Relaxed structures: P6/mmm TaB2(0001) on Fdd2 PdF4(100)

3 cells of TaB2(0001) on 1 of PdF4(100), with [01-10] along [01-1]; the film is strained by +4.7% and +2.1% in the plane and −1.9% along its normal. The learned potential PET-MAD placed the film on the substrate, for up to three pairs of terminations. DFT then relaxed up to 6 Å on each side of the interface, with the rest of the substrate held and the rest of the film rigid, and the same atoms of each slab alone.

The strained slab of P6/mmm TaB2(0001) alone (24 B and 12 Ta atoms), relaxed in r2SCAN+rVV10:
36
Lattice="5.4834 0 0 2.6379 4.8072 0 0 0 25.6" pbc="T T F"
Ta 0.328 0.006 7.276
Ta 3.035 1.608 7.276
Ta 5.742 3.211 7.276
B 2.159 0.001 8.722
B 3.98 0.012 8.722
B 1.203 1.614 8.722
B 4.866 1.603 8.722
B 2.089 3.205 8.722
B 3.911 3.217 8.722
Ta 0.328 0.006 10.37
Ta 3.035 1.609 10.37
Ta 5.742 3.211 10.37
B 2.158 0.003 11.987
B 3.981 0.01 11.987
B 1.205 1.612 11.987
B 4.865 1.605 11.987
B 2.088 3.208 11.987
B 3.912 3.215 11.987
Ta 0.328 0.006 13.611
Ta 3.035 1.609 13.611
Ta 5.742 3.211 13.611
B 2.158 0.001 15.214
B 3.98 0.01 15.214
B 1.204 1.612 15.214
B 4.865 1.604 15.214
B 2.089 3.206 15.214
B 3.911 3.215 15.214
Ta 0.327 0.002 16.815
Ta 3.034 1.604 16.815
Ta 5.741 3.207 16.815
B 3.978 0.01 18.397
B 1.202 1.613 18.397
B 4.866 1.6 18.4
B 2.09 3.202 18.4
B 3.909 3.215 18.397
B 4.797 4.805 18.4
